Relaxed structures from a DFT study of these cases:
- MoF6 adsorbed on amorphous Si2N2O with 1.7 NH2, 3.4 OH and 3.4 NH per nm²
- the reaction O-H* + MoF6 → O-MoF5* + HF on amorphous Si2N2O with 1.7 NH2, 3.4 OH and 3.4 NH per nm²
- the reaction N-H* + MoF6 → N-MoF5* + HF on amorphous Si2N2O with 1.7 NH2, 3.4 OH and 3.4 NH per nm²
- the reaction MoF6 → MoF5* + F* (opening one of the surface's Si-N bonds) on amorphous Si2N2O with 1.7 NH2, 3.4 OH and 3.4 NH per nm²

They can include metastable forms and reference structures, such as a clean host or a free molecule. Learned potentials proposed many of the starting structures, and made any amorphous part.

A slab (F6H24MoN38O18Si35), relaxed in r2SCAN+rVV10 with the first 43 atoms held:
122
Lattice="10.922 0 0 0.0679 10.7905 0 0 0 30" pbc="T T F"
H 0.708 9.594 6
H 10.115 7.177 6.79
N 0.896 10.101 6.853
H 7.608 5.787 6.981
H 4.85 7.588 7.139
H 3.106 3.447 7.18
H 0.412 4.178 7.15
H 6.426 8.573 7.28
H 3.903 5.499 7.486
H 7.761 3.693 7.649
O 9.733 1.228 7.785
H 4.053 0.94 7.923
N 7.094 8.241 7.956
Si 10.594 10.637 7.956
N 2.712 3.195 8.079
Si 4.576 6.609 8.206
Si 7.427 6.565 8.23
Si 10.137 7.73 8.165
N 9.49 9.339 8.226
N 7.232 0.273 8.261
Si 1.631 9.395 8.302
H 3.095 9.39 8.338
N 7.762 3.068 8.436
Si 1.142 3.917 8.402
H 6.286 0.528 8.525
Si 8.35 1.5 8.583
N 0.922 7.84 8.628
Si 3.59 1.934 8.909
Si 7.85 9.495 8.861
N 6.018 6.035 9.082
N 8.939 6.819 9.06
N 0.775 10.541 9.269
N 3.588 7.161 9.469
O 0.424 2.97 9.571
N 1.164 5.246 9.554
Si 1.85 6.815 9.665
O 4.874 2.335 9.835
O 2.588 1.441 10.069
Si 8.107 3.356 10.133
N 8.503 1.684 10.304
N 9.365 4.446 10.44
Si 9.002 6.091 10.548
Si 0.161 4.258 10.594
Si 1.458 0.44 10.609
N 7.654 9.654 10.609
Si 6.162 5.466 10.729
N 6.686 3.827 10.954
Si 7.769 0.532 11.25
Si 3.831 7.172 11.188
Si 5.567 2.565 11.287
O 10.336 6.604 11.295
N 2.1 7.253 11.348
O 2.448 10.03 11.264
N 7.523 6.307 11.39
O 4.793 5.886 11.497
N 0.439 1.042 11.893
N 6.264 1.101 11.951
O 4.384 8.369 12.14
Si 1.803 8.779 12.066
N 0.132 9.108 12.069
O 4.603 3.357 12.309
N 0.42 4.02 12.325
Si 7.959 9.205 12.319
N 8.797 10.725 12.532
Si 10.423 7.641 12.555
Si 10.465 10.613 12.681
Si 0.835 2.421 12.877
Si 8.004 6.41 13.033
N 8.824 7.912 12.975
N 2.455 2.241 13.35
Si 5.916 0.159 13.42
N 6.626 9.321 13.406
Si 3.681 3.385 13.61
Si 10.746 5.08 13.718
N 0.361 6.75 13.713
N 2.303 8.686 13.718
Si 3.978 8.98 13.655
N 4.304 10.691 13.721
N 8.984 5.155 13.767
O 3.2 4.83 14.132
O 10.907 2.143 14.274
N 6.859 6.449 14.284
O 10.719 10.467 14.307
Si 3.258 1.126 14.421
O 6.624 0.991 14.656
Si 6.435 8.093 14.713
O 6.856 3.678 14.846
Si 1.368 7.686 14.786
N 4.384 2.431 14.886
N 4.767 8.219 14.946
Si 7.699 5.081 14.995
N 0.624 4.567 15.145
Si 0.336 0.864 15.227
Si 6.029 2.354 15.282
H 4.231 7.504 15.433
N 2.025 0.66 15.515
H 0.352 3.677 15.53
Si 2.251 5.027 15.482
H 10.727 9.053 15.56
N 2.348 6.696 15.79
O 0.512 8.501 15.917
O 7.372 8.39 16.013
H 2.312 10.687 16.146
H 7.238 9.207 16.511
O 10.427 0.985 16.617
H 3.246 3.37 16.635
N 8.047 5.315 16.636
F 4.692 0.181 16.665
O 2.786 4.207 16.773
H 2.208 6.931 16.767
H 8.218 6.28 16.897
N 6.35 2.201 17.038
H 8.697 4.706 17.11
H 7.34 1.994 17.169
H 10.916 0.945 17.441
H 6.174 3.081 17.522
F 7.103 10.686 17.751
F 4.127 1.973 18.154
Mo 5.385 0.606 18.352
F 5.181 9.578 18.54
F 6.549 1.551 19.442
F 4.473 0.503 19.954

A slab (F6H24MoN38O18Si35), relaxed in r2SCAN+rVV10 with the first 43 atoms held:
122
Lattice="10.922 0 0 0.0679 10.7905 0 0 0 30" pbc="T T F"
H 0.708 9.594 6
H 10.115 7.177 6.79
N 0.896 10.101 6.853
H 7.608 5.787 6.981
H 4.85 7.588 7.139
H 3.106 3.447 7.18
H 0.412 4.178 7.15
H 6.426 8.573 7.28
H 3.903 5.499 7.486
H 7.761 3.693 7.649
O 9.733 1.228 7.785
H 4.053 0.94 7.923
N 7.094 8.241 7.956
Si 10.594 10.637 7.956
N 2.712 3.195 8.079
Si 4.576 6.609 8.206
Si 7.427 6.565 8.23
Si 10.137 7.73 8.165
N 9.49 9.339 8.226
N 7.232 0.273 8.261
Si 1.631 9.395 8.302
H 3.095 9.39 8.338
N 7.762 3.068 8.436
Si 1.142 3.917 8.402
H 6.286 0.528 8.525
Si 8.35 1.5 8.583
N 0.922 7.84 8.628
Si 3.59 1.934 8.909
Si 7.85 9.495 8.861
N 6.018 6.035 9.082
N 8.939 6.819 9.06
N 0.775 10.541 9.269
N 3.588 7.161 9.469
O 0.424 2.97 9.571
N 1.164 5.246 9.554
Si 1.85 6.815 9.665
O 4.874 2.335 9.835
O 2.588 1.441 10.069
Si 8.107 3.356 10.133
N 8.503 1.684 10.304
N 9.365 4.446 10.44
Si 9.002 6.091 10.548
Si 0.161 4.258 10.594
Si 1.455 0.441 10.61
N 7.657 9.658 10.611
Si 6.163 5.468 10.73
N 6.688 3.829 10.953
Si 3.831 7.173 11.187
Si 7.773 0.536 11.256
Si 5.571 2.567 11.284
O 10.334 6.608 11.294
N 2.101 7.255 11.346
O 2.446 10.034 11.271
N 7.524 6.307 11.395
O 4.794 5.887 11.496
N 0.425 1.038 11.886
N 6.271 1.111 11.966
O 4.391 8.367 12.14
Si 1.803 8.779 12.069
N 0.132 9.107 12.079
O 4.599 3.367 12.29
N 0.414 4.021 12.323
Si 7.962 9.207 12.32
N 8.797 10.727 12.541
Si 10.425 7.638 12.559
Si 10.466 10.612 12.693
Si 0.817 2.418 12.867
Si 8.006 6.412 13.04
N 8.824 7.914 12.978
N 2.446 2.232 13.299
Si 5.915 0.167 13.43
N 6.629 9.331 13.407
Si 3.658 3.387 13.572
Si 10.745 5.074 13.721
N 0.368 6.741 13.708
N 2.309 8.677 13.718
Si 3.982 8.971 13.655
N 4.305 10.683 13.722
N 8.986 5.159 13.774
O 3.171 4.831 14.087
O 10.907 2.143 14.268
N 6.868 6.453 14.301
O 10.723 10.472 14.319
Si 3.241 1.123 14.374
O 6.572 0.99 14.704
Si 6.446 8.104 14.711
O 6.872 3.661 14.809
Si 1.376 7.675 14.785
N 4.361 2.432 14.85
Si 7.702 5.069 14.997
N 4.777 8.222 14.951
N 0.624 4.562 15.146
Si 0.345 0.876 15.242
Si 6.005 2.384 15.286
H 4.245 7.495 15.426
N 2.039 0.68 15.493
Si 2.251 5.021 15.46
H 10.775 9.079 15.55
H 0.326 3.707 15.586
N 2.364 6.684 15.783
O 0.518 8.481 15.913
O 7.395 8.454 15.992
H 2.316 10.768 16.195
H 7.429 9.377 16.271
H 3.256 3.323 16.388
N 8.007 5.241 16.65
O 10.603 0.975 16.698
O 2.847 4.146 16.695
H 9.66 0.8 16.817
H 2.228 6.921 16.76
F 7.886 0.455 16.967
H 8.233 6.171 16.979
N 6.09 2.463 17.08
H 8.526 4.542 17.163
H 6.446 3.385 17.345
H 5.142 2.425 17.45
F 5.704 0.128 17.877
F 8.27 2.561 18.371
Mo 7.127 1.086 18.597
F 8.728 0.387 19.18
F 6.179 2.351 19.557
F 6.609 0.088 20.057

A slab (F6H24MoN38O18Si35), relaxed in r2SCAN+rVV10 with the first 43 atoms held:
122
Lattice="10.922 0 0 0.0679 10.7905 0 0 0 30" pbc="T T F"
H 0.708 9.594 6
H 10.115 7.177 6.79
N 0.896 10.101 6.853
H 7.608 5.787 6.981
H 4.85 7.588 7.139
H 3.106 3.447 7.18
H 0.412 4.178 7.15
H 6.426 8.573 7.28
H 3.903 5.499 7.486
H 7.761 3.693 7.649
O 9.733 1.228 7.785
H 4.053 0.94 7.923
N 7.094 8.241 7.956
Si 10.594 10.637 7.956
N 2.712 3.195 8.079
Si 4.576 6.609 8.206
Si 7.427 6.565 8.23
Si 10.137 7.73 8.165
N 9.49 9.339 8.226
N 7.232 0.273 8.261
Si 1.631 9.395 8.302
H 3.095 9.39 8.338
N 7.762 3.068 8.436
Si 1.142 3.917 8.402
H 6.286 0.528 8.525
Si 8.35 1.5 8.583
N 0.922 7.84 8.628
Si 3.59 1.934 8.909
Si 7.85 9.495 8.861
N 6.018 6.035 9.082
N 8.939 6.819 9.06
N 0.775 10.541 9.269
N 3.588 7.161 9.469
O 0.424 2.97 9.571
N 1.164 5.246 9.554
Si 1.85 6.815 9.665
O 4.874 2.335 9.835
O 2.588 1.441 10.069
Si 8.107 3.356 10.133
N 8.503 1.684 10.304
N 9.365 4.446 10.44
Si 9.002 6.091 10.548
Si 0.161 4.258 10.594
Si 1.456 0.442 10.609
N 7.652 9.656 10.611
Si 6.163 5.465 10.73
N 6.688 3.828 10.952
Si 3.83 7.172 11.188
Si 7.766 0.537 11.254
Si 5.572 2.562 11.286
O 10.325 6.602 11.314
N 2.098 7.25 11.347
O 2.443 10.028 11.263
N 7.529 6.301 11.394
O 4.794 5.887 11.495
N 0.431 1.041 11.889
N 6.267 1.106 11.962
O 4.386 8.369 12.139
Si 1.792 8.777 12.06
N 0.122 9.105 12.063
O 4.609 3.351 12.301
N 0.399 4.026 12.327
Si 7.954 9.214 12.321
N 8.793 10.729 12.536
Si 10.415 7.645 12.569
Si 10.462 10.612 12.683
Si 0.82 2.424 12.872
Si 8.003 6.42 13.037
N 8.814 7.922 12.989
N 2.444 2.259 13.321
Si 5.908 0.184 13.442
N 6.62 9.337 13.411
Si 3.689 3.383 13.599
Si 3.965 8.992 13.644
Si 10.763 5.08 13.739
N 0.351 6.758 13.731
N 2.296 8.685 13.708
N 4.29 10.697 13.723
N 8.978 5.19 13.842
O 3.274 4.857 14.1
N 6.806 6.437 14.236
O 10.894 2.137 14.265
O 10.712 10.45 14.304
Si 3.222 1.134 14.396
O 6.575 0.991 14.706
Si 6.407 8.087 14.668
O 6.805 3.659 14.786
Si 1.373 7.695 14.793
N 4.347 2.415 14.886
N 4.752 8.239 14.948
Si 7.619 5.043 14.953
N 0.728 4.534 15.101
Si 0.3 0.858 15.231
Si 5.987 2.364 15.371
H 0.492 3.616 15.437
H 4.206 7.516 15.417
N 1.999 0.669 15.493
Si 2.328 5.041 15.452
H 10.751 9.06 15.621
N 2.367 6.706 15.785
O 0.565 8.526 15.94
O 7.352 8.339 15.99
H 2.263 10.707 16.146
F 9.274 3.726 16.227
H 7.427 9.241 16.315
H 3.45 3.441 16.45
F 9.899 6.17 16.518
O 10.39 0.862 16.61
O 2.91 4.202 16.712
N 7.616 5.393 16.72
H 2.178 6.907 16.763
H 7.475 6.391 16.898
N 6.112 2.447 17.063
H 10.527 1.579 17.241
H 6.876 4.857 17.181
H 7.013 2.38 17.515
H 5.404 2.014 17.638
Mo 9.53 4.854 17.757
F 10.646 3.372 18.077
F 0.095 5.612 18.549
F 8.323 3.724 18.624
F 8.712 6.05 18.909

A slab (F6H24MoN38O18Si35), relaxed in r2SCAN+rVV10 with the first 43 atoms held:
122
Lattice="10.922 0 0 0.0679 10.7905 0 0 0 30" pbc="T T F"
H 0.708 9.594 6
H 10.115 7.177 6.79
N 0.896 10.101 6.853
H 7.608 5.787 6.981
H 4.85 7.588 7.139
H 3.106 3.447 7.18
H 0.412 4.178 7.15
H 6.426 8.573 7.28
H 3.903 5.499 7.486
H 7.761 3.693 7.649
O 9.733 1.228 7.785
H 4.053 0.94 7.923
N 7.094 8.241 7.956
Si 10.594 10.637 7.956
N 2.712 3.195 8.079
Si 4.576 6.609 8.206
Si 7.427 6.565 8.23
Si 10.137 7.73 8.165
N 9.49 9.339 8.226
N 7.232 0.273 8.261
Si 1.631 9.395 8.302
H 3.095 9.39 8.338
N 7.762 3.068 8.436
Si 1.142 3.917 8.402
H 6.286 0.528 8.525
Si 8.35 1.5 8.583
N 0.922 7.84 8.628
Si 3.59 1.934 8.909
Si 7.85 9.495 8.861
N 6.018 6.035 9.082
N 8.939 6.819 9.06
N 0.775 10.541 9.269
N 3.588 7.161 9.469
O 0.424 2.97 9.571
N 1.164 5.246 9.554
Si 1.85 6.815 9.665
O 4.874 2.335 9.835
O 2.588 1.441 10.069
Si 8.107 3.356 10.133
N 8.503 1.684 10.304
N 9.365 4.446 10.44
Si 9.002 6.091 10.548
Si 0.161 4.258 10.594
Si 1.456 0.441 10.608
N 7.651 9.657 10.611
Si 6.163 5.465 10.73
N 6.688 3.828 10.952
Si 3.83 7.171 11.188
Si 7.766 0.537 11.254
Si 5.571 2.563 11.286
O 10.325 6.602 11.314
N 2.098 7.249 11.347
O 2.443 10.028 11.263
N 7.528 6.302 11.393
O 4.794 5.886 11.495
N 0.431 1.04 11.888
N 6.266 1.106 11.962
O 4.386 8.369 12.139
Si 1.792 8.777 12.06
N 0.122 9.105 12.061
O 4.607 3.351 12.301
N 0.399 4.025 12.327
Si 7.954 9.215 12.321
N 8.793 10.73 12.536
Si 10.414 7.645 12.568
Si 10.461 10.612 12.682
Si 0.821 2.422 12.872
Si 8.002 6.422 13.035
N 8.813 7.923 12.987
N 2.444 2.258 13.323
Si 5.908 0.184 13.442
N 6.62 9.337 13.411
Si 3.689 3.382 13.601
Si 3.965 8.991 13.644
Si 10.761 5.08 13.738
N 0.35 6.758 13.732
N 2.296 8.684 13.708
N 4.29 10.697 13.723
N 8.976 5.189 13.835
O 3.27 4.855 14.101
N 6.807 6.438 14.236
O 10.895 2.135 14.265
O 10.712 10.448 14.302
Si 3.223 1.133 14.398
O 6.576 0.991 14.706
Si 6.408 8.087 14.668
O 6.8 3.661 14.774
Si 1.372 7.696 14.794
N 4.347 2.414 14.888
Si 7.619 5.042 14.949
N 4.752 8.238 14.948
N 0.721 4.536 15.107
Si 0.3 0.854 15.231
Si 5.989 2.366 15.368
H 0.501 3.605 15.421
H 4.207 7.515 15.417
N 1.999 0.667 15.494
Si 2.325 5.041 15.454
H 10.748 9.057 15.624
N 2.365 6.705 15.786
O 0.566 8.528 15.941
O 7.351 8.34 15.991
H 2.264 10.706 16.147
F 9.261 3.726 16.187
H 7.423 9.242 16.317
H 3.448 3.438 16.448
F 9.869 6.196 16.465
O 10.389 0.859 16.61
O 2.908 4.2 16.712
N 7.616 5.385 16.718
H 2.175 6.906 16.764
H 7.465 6.379 16.905
N 6.125 2.457 17.061
H 10.527 1.581 17.234
H 6.89 4.833 17.182
H 7.031 2.378 17.503
H 5.421 2.025 17.64
Mo 9.562 4.862 17.705
F 10.685 3.382 18.006
F 0.152 5.629 18.441
F 8.38 3.73 18.605
F 8.776 6.051 18.883

A slab (F6H24MoN38O18Si35), relaxed in r2SCAN+rVV10 with the first 43 atoms held:
122
Lattice="10.922 0 0 0.0679 10.7905 0 0 0 30" pbc="T T F"
H 0.708 9.594 6
H 10.115 7.177 6.79
N 0.896 10.101 6.853
H 7.608 5.787 6.981
H 4.85 7.588 7.139
H 3.106 3.447 7.18
H 0.412 4.178 7.15
H 6.426 8.573 7.28
H 3.903 5.499 7.486
H 7.761 3.693 7.649
O 9.733 1.228 7.785
H 4.053 0.94 7.923
N 7.094 8.241 7.956
Si 10.594 10.637 7.956
N 2.712 3.195 8.079
Si 4.576 6.609 8.206
Si 7.427 6.565 8.23
Si 10.137 7.73 8.165
N 9.49 9.339 8.226
N 7.232 0.273 8.261
Si 1.631 9.395 8.302
H 3.095 9.39 8.338
N 7.762 3.068 8.436
Si 1.142 3.917 8.402
H 6.286 0.528 8.525
Si 8.35 1.5 8.583
N 0.922 7.84 8.628
Si 3.59 1.934 8.909
Si 7.85 9.495 8.861
N 6.018 6.035 9.082
N 8.939 6.819 9.06
N 0.775 10.541 9.269
N 3.588 7.161 9.469
O 0.424 2.97 9.571
N 1.164 5.246 9.554
Si 1.85 6.815 9.665
O 4.874 2.335 9.835
O 2.588 1.441 10.069
Si 8.107 3.356 10.133
N 8.503 1.684 10.304
N 9.365 4.446 10.44
Si 9.002 6.091 10.548
Si 0.161 4.258 10.594
Si 1.452 0.446 10.609
N 7.655 9.652 10.619
Si 6.157 5.463 10.726
N 6.685 3.827 10.954
Si 3.832 7.188 11.188
Si 7.763 0.534 11.253
Si 5.565 2.561 11.293
O 10.33 6.609 11.297
N 2.1 7.263 11.345
O 2.441 10.039 11.269
N 7.522 6.307 11.375
O 4.796 5.901 11.499
N 0.429 1.048 11.889
N 6.257 1.094 11.951
O 4.387 8.393 12.134
Si 1.79 8.787 12.063
N 0.118 9.115 12.072
O 4.616 3.364 12.32
N 0.421 4.022 12.325
Si 7.96 9.217 12.34
N 8.792 10.735 12.543
Si 10.417 7.645 12.556
Si 10.462 10.625 12.692
Si 0.839 2.419 12.877
Si 8 6.407 13.008
N 8.816 7.91 12.984
N 2.462 2.233 13.324
Si 5.931 0.205 13.469
N 6.648 9.343 13.471
Si 3.682 3.381 13.616
Si 3.961 8.998 13.649
Si 10.758 5.079 13.71
N 0.365 6.748 13.7
N 2.289 8.7 13.713
N 8.988 5.169 13.768
N 4.32 10.696 13.767
O 3.177 4.828 14.117
N 6.822 6.419 14.22
O 10.919 2.154 14.275
O 10.727 10.483 14.315
Si 3.252 1.14 14.428
O 6.616 1.111 14.639
Si 6.378 8.044 14.657
Si 1.36 7.691 14.779
N 4.36 2.441 14.907
N 4.731 8.172 14.912
O 6.841 3.739 15.004
Si 7.718 5.091 14.978
N 0.603 4.587 15.162
Si 0.341 0.882 15.252
Si 5.996 2.397 15.429
H 4.177 7.446 15.367
N 2.029 0.684 15.521
H 0.343 3.688 15.539
Si 2.245 5.028 15.478
H 10.758 9.105 15.524
N 2.343 6.7 15.778
O 0.47 8.477 15.896
O 7.286 8.205 16.073
H 2.239 0.025 16.261
H 7.716 7.342 16.353
F 8.248 10.45 16.445
H 3.412 3.468 16.528
N 8.259 5.601 16.529
F 5.857 10.129 16.637
O 10.555 0.985 16.689
O 2.794 4.182 16.742
H 9.261 5.675 16.664
H 9.664 0.62 16.781
H 2.23 6.945 16.756
N 6.083 2.342 17.122
H 7.823 5.231 17.364
H 5.504 1.703 17.647
H 6.961 2.482 17.598
Mo 7.226 9.602 17.775
F 8.644 8.453 18.105
F 6.283 8.122 18.362
F 8.315 10.712 18.786
F 6.057 10.404 18.973

A slab (F6H24MoN38O18Si35), relaxed in r2SCAN+rVV10 with the first 43 atoms held:
122
Lattice="10.922 0 0 0.0679 10.7905 0 0 0 30" pbc="T T F"
H 0.708 9.594 6
H 10.115 7.177 6.79
N 0.896 10.101 6.853
H 7.608 5.787 6.981
H 4.85 7.588 7.139
H 3.106 3.447 7.18
H 0.412 4.178 7.15
H 6.426 8.573 7.28
H 3.903 5.499 7.486
H 7.761 3.693 7.649
O 9.733 1.228 7.785
H 4.053 0.94 7.923
N 7.094 8.241 7.956
Si 10.594 10.637 7.956
N 2.712 3.195 8.079
Si 4.576 6.609 8.206
Si 7.427 6.565 8.23
Si 10.137 7.73 8.165
N 9.49 9.339 8.226
N 7.232 0.273 8.261
Si 1.631 9.395 8.302
H 3.095 9.39 8.338
N 7.762 3.068 8.436
Si 1.142 3.917 8.402
H 6.286 0.528 8.525
Si 8.35 1.5 8.583
N 0.922 7.84 8.628
Si 3.59 1.934 8.909
Si 7.85 9.495 8.861
N 6.018 6.035 9.082
N 8.939 6.819 9.06
N 0.775 10.541 9.269
N 3.588 7.161 9.469
O 0.424 2.97 9.571
N 1.164 5.246 9.554
Si 1.85 6.815 9.665
O 4.874 2.335 9.835
O 2.588 1.441 10.069
Si 8.107 3.356 10.133
N 8.503 1.684 10.304
N 9.365 4.446 10.44
Si 9.002 6.091 10.548
Si 0.161 4.258 10.594
Si 1.461 0.439 10.612
N 7.654 9.657 10.61
Si 6.163 5.466 10.732
N 6.685 3.827 10.952
Si 3.833 7.175 11.191
Si 7.762 0.539 11.254
Si 5.565 2.565 11.292
O 10.34 6.608 11.282
N 2.102 7.255 11.346
O 2.453 10.032 11.267
N 7.522 6.311 11.388
O 4.794 5.887 11.496
N 0.434 1.04 11.884
N 6.261 1.102 11.959
O 4.387 8.371 12.146
Si 1.809 8.779 12.07
N 0.138 9.107 12.065
O 4.601 3.357 12.308
N 0.421 4.015 12.319
Si 7.959 9.21 12.327
Si 10.427 7.639 12.546
N 8.803 10.725 12.523
Si 10.472 10.611 12.678
Si 0.837 2.415 12.873
Si 8 6.416 13.035
N 8.828 7.914 12.964
N 2.455 2.221 13.333
N 6.636 9.341 13.42
Si 5.921 0.185 13.456
Si 3.683 3.366 13.614
Si 10.738 5.07 13.704
N 8.978 5.152 13.744
N 0.363 6.738 13.697
N 2.306 8.676 13.722
Si 3.983 8.971 13.67
N 4.311 10.68 13.766
O 3.173 4.811 14.112
O 10.903 2.139 14.262
N 6.883 6.464 14.304
O 10.723 10.463 14.302
Si 3.245 1.124 14.43
O 6.612 1.035 14.674
Si 6.452 8.113 14.715
Si 1.369 7.666 14.78
N 4.367 2.418 14.898
O 6.739 3.759 14.906
Si 7.716 5.058 14.992
N 4.775 8.194 14.951
N 0.593 4.569 15.145
Si 0.327 0.868 15.233
Si 6.022 2.373 15.394
H 4.261 7.421 15.37
N 2.011 0.668 15.525
Si 2.23 5 15.465
H 10.758 9.069 15.532
H 0.298 3.701 15.562
N 2.344 6.667 15.779
O 0.49 8.463 15.903
O 7.372 8.619 15.965
H 2.279 10.753 16.226
H 3.338 3.375 16.458
N 8.312 5.222 16.566
H 9.536 0.875 16.655
O 10.495 0.955 16.658
O 2.759 4.111 16.714
H 9.219 5.644 16.706
H 7.535 7.977 16.664
H 2.245 6.923 16.755
F 5.259 5.587 17.036
N 6.351 2.184 17.051
H 8.123 4.517 17.261
H 6.26 1.267 17.461
H 6.125 2.9 17.725
F 3.924 7.282 18.453
F 6.558 7.297 18.466
Mo 5.243 6.055 18.821
F 6.545 4.772 19.112
F 3.987 4.8 19.236
F 5.304 6.574 20.577

A slab (H24N38O18Si35), relaxed in r2SCAN+rVV10 with the first 43 atoms held:
115
Lattice="10.922 0 0 0.0679 10.7905 0 0 0 30" pbc="T T F"
H 0.708 9.594 6
H 10.115 7.177 6.79
N 0.896 10.101 6.853
H 7.608 5.787 6.981
H 4.85 7.588 7.139
H 3.106 3.447 7.18
H 0.412 4.178 7.15
H 6.426 8.573 7.28
H 3.903 5.499 7.486
H 7.761 3.693 7.649
O 9.733 1.228 7.785
H 4.053 0.94 7.923
N 7.094 8.241 7.956
Si 10.594 10.637 7.956
N 2.712 3.195 8.079
Si 4.576 6.609 8.206
Si 7.427 6.565 8.23
Si 10.137 7.73 8.165
N 9.49 9.339 8.226
N 7.232 0.273 8.261
Si 1.631 9.395 8.302
H 3.095 9.39 8.338
N 7.762 3.068 8.436
Si 1.142 3.917 8.402
H 6.286 0.528 8.525
Si 8.35 1.5 8.583
N 0.922 7.84 8.628
Si 3.59 1.934 8.909
Si 7.85 9.495 8.861
N 6.018 6.035 9.082
N 8.939 6.819 9.06
N 0.775 10.541 9.269
N 3.588 7.161 9.469
O 0.424 2.97 9.571
N 1.164 5.246 9.554
Si 1.85 6.815 9.665
O 4.874 2.335 9.835
O 2.588 1.441 10.069
Si 8.107 3.356 10.133
N 8.503 1.684 10.304
N 9.365 4.446 10.44
Si 9.002 6.091 10.548
Si 0.161 4.258 10.594
Si 1.457 0.44 10.61
N 7.652 9.659 10.608
Si 6.164 5.468 10.729
N 6.688 3.83 10.952
Si 3.832 7.173 11.187
Si 7.767 0.538 11.255
Si 5.569 2.569 11.286
O 10.336 6.607 11.293
N 2.101 7.253 11.348
O 2.448 10.033 11.271
N 7.524 6.31 11.391
O 4.796 5.889 11.497
N 0.432 1.038 11.893
N 6.268 1.113 11.967
O 4.387 8.369 12.141
Si 1.806 8.778 12.069
N 0.135 9.107 12.076
O 4.589 3.368 12.281
N 0.411 4.018 12.326
Si 7.957 9.206 12.313
N 8.796 10.725 12.534
Si 10.422 7.639 12.555
Si 10.463 10.61 12.684
Si 0.83 2.419 12.873
Si 8.004 6.412 13.037
N 8.823 7.915 12.973
N 2.451 2.237 13.325
Si 5.923 0.176 13.44
N 6.624 9.331 13.398
Si 3.682 3.381 13.589
Si 10.732 5.075 13.719
N 0.358 6.745 13.712
N 2.311 8.675 13.721
Si 3.986 8.976 13.656
N 4.309 10.685 13.737
N 8.974 5.155 13.767
O 3.184 4.827 14.1
O 10.916 2.135 14.28
N 6.861 6.455 14.289
O 10.708 10.46 14.316
Si 3.256 1.133 14.398
O 6.605 0.978 14.705
Si 6.446 8.101 14.693
O 6.793 3.682 14.811
Si 1.378 7.668 14.781
N 4.374 2.429 14.863
Si 7.67 5.047 14.983
N 4.778 8.22 14.955
N 0.613 4.564 15.145
Si 0.348 0.853 15.225
Si 6.017 2.351 15.366
H 4.254 7.473 15.405
N 2.037 0.645 15.501
H 0.325 3.685 15.541
Si 2.247 5.004 15.458
H 10.774 9.067 15.553
N 2.356 6.67 15.784
O 0.533 8.488 15.92
O 7.408 8.483 15.965
H 7.511 9.427 16.122
H 2.315 10.64 16.095
H 3.37 3.375 16.42
O 10.464 0.924 16.635
N 8.042 5.222 16.619
O 2.808 4.116 16.7
H 2.201 6.901 16.759
H 8.544 6.041 16.929
N 6.16 2.17 17.05
H 8.251 4.411 17.178
H 0.074 1.069 17.42
H 6.853 1.545 17.431
H 5.964 2.932 17.679

A slab (F5H23MoN38O18Si35), relaxed in r2SCAN+rVV10 with the first 43 atoms held:
120
Lattice="10.922 0 0 0.0679 10.7905 0 0 0 30" pbc="T T F"
H 0.708 9.594 6
H 10.115 7.177 6.79
N 0.896 10.101 6.853
H 7.609 5.787 6.981
H 4.85 7.588 7.139
H 3.106 3.447 7.18
H 0.412 4.178 7.151
H 6.426 8.573 7.281
H 3.903 5.499 7.486
H 7.761 3.693 7.649
O 9.733 1.228 7.785
H 4.053 0.94 7.923
N 7.094 8.241 7.956
Si 10.594 10.637 7.956
N 2.712 3.195 8.079
Si 4.576 6.609 8.206
Si 7.427 6.565 8.23
Si 10.137 7.73 8.165
N 9.49 9.339 8.226
N 7.232 0.273 8.261
Si 1.631 9.395 8.302
H 3.095 9.39 8.338
N 7.762 3.069 8.437
Si 1.142 3.917 8.402
H 6.286 0.528 8.525
Si 8.35 1.501 8.583
N 0.922 7.84 8.628
Si 3.59 1.934 8.909
Si 7.85 9.495 8.861
N 6.018 6.035 9.082
N 8.939 6.819 9.06
N 0.775 10.541 9.269
N 3.588 7.161 9.469
O 0.424 2.97 9.571
N 1.164 5.246 9.554
Si 1.85 6.815 9.665
O 4.874 2.335 9.835
O 2.588 1.441 10.069
Si 8.107 3.356 10.133
N 8.503 1.684 10.305
N 9.365 4.446 10.44
Si 9.002 6.091 10.548
Si 0.161 4.258 10.594
Si 1.453 0.445 10.609
N 7.656 9.659 10.615
Si 6.163 5.469 10.732
N 6.687 3.831 10.953
Si 3.83 7.183 11.187
Si 7.766 0.541 11.262
Si 5.565 2.57 11.289
O 10.334 6.614 11.288
N 2.099 7.262 11.344
O 2.444 10.038 11.27
N 7.526 6.311 11.395
O 4.802 5.907 11.504
N 0.426 1.042 11.887
N 6.267 1.112 11.975
O 4.382 8.386 12.139
Si 1.793 8.786 12.062
N 0.124 9.115 12.08
O 4.587 3.378 12.278
N 0.422 4.022 12.319
Si 7.971 9.208 12.317
N 8.793 10.729 12.545
Si 10.429 7.639 12.555
Si 10.464 10.622 12.698
Si 0.832 2.421 12.869
Si 8.025 6.407 13.034
N 8.831 7.916 12.984
N 2.455 2.231 13.309
N 6.635 9.326 13.416
Si 5.922 0.188 13.462
Si 3.679 3.38 13.589
Si 3.952 8.995 13.647
Si 10.757 5.066 13.715
N 0.372 6.735 13.696
N 2.288 8.688 13.715
N 4.309 10.686 13.75
N 8.993 5.154 13.762
O 3.185 4.828 14.097
O 10.902 2.155 14.258
N 6.891 6.454 14.298
O 10.718 10.487 14.328
Si 3.248 1.14 14.407
Si 6.38 8.062 14.62
O 6.598 0.994 14.719
O 6.754 3.72 14.784
Si 1.366 7.671 14.781
N 4.375 2.424 14.855
N 4.739 8.183 14.92
Si 7.711 5.02 14.982
N 0.633 4.565 15.145
Si 0.337 0.902 15.247
Si 6.02 2.38 15.369
H 4.192 7.456 15.383
N 2.026 0.698 15.509
Si 2.263 5.015 15.466
H 10.817 9.134 15.49
H 0.305 3.74 15.62
N 2.36 6.687 15.778
O 0.48 8.474 15.888
O 7.21 8.514 16.019
H 2.238 0.052 16.262
H 3.339 3.374 16.472
N 8.159 5.113 16.597
O 10.575 1.022 16.693
O 2.846 4.171 16.72
H 9.669 0.731 16.847
H 2.232 6.926 16.756
H 8.859 5.756 16.933
N 6.315 2.333 17.041
H 8.066 4.297 17.185
H 6.203 1.45 17.519
F 5.802 10.093 17.531
F 8.36 10.445 17.452
H 5.971 3.087 17.619
Mo 7.267 8.966 17.767
F 8.77 7.964 18.116
F 6.156 7.566 18.197
F 7.191 9.454 19.551
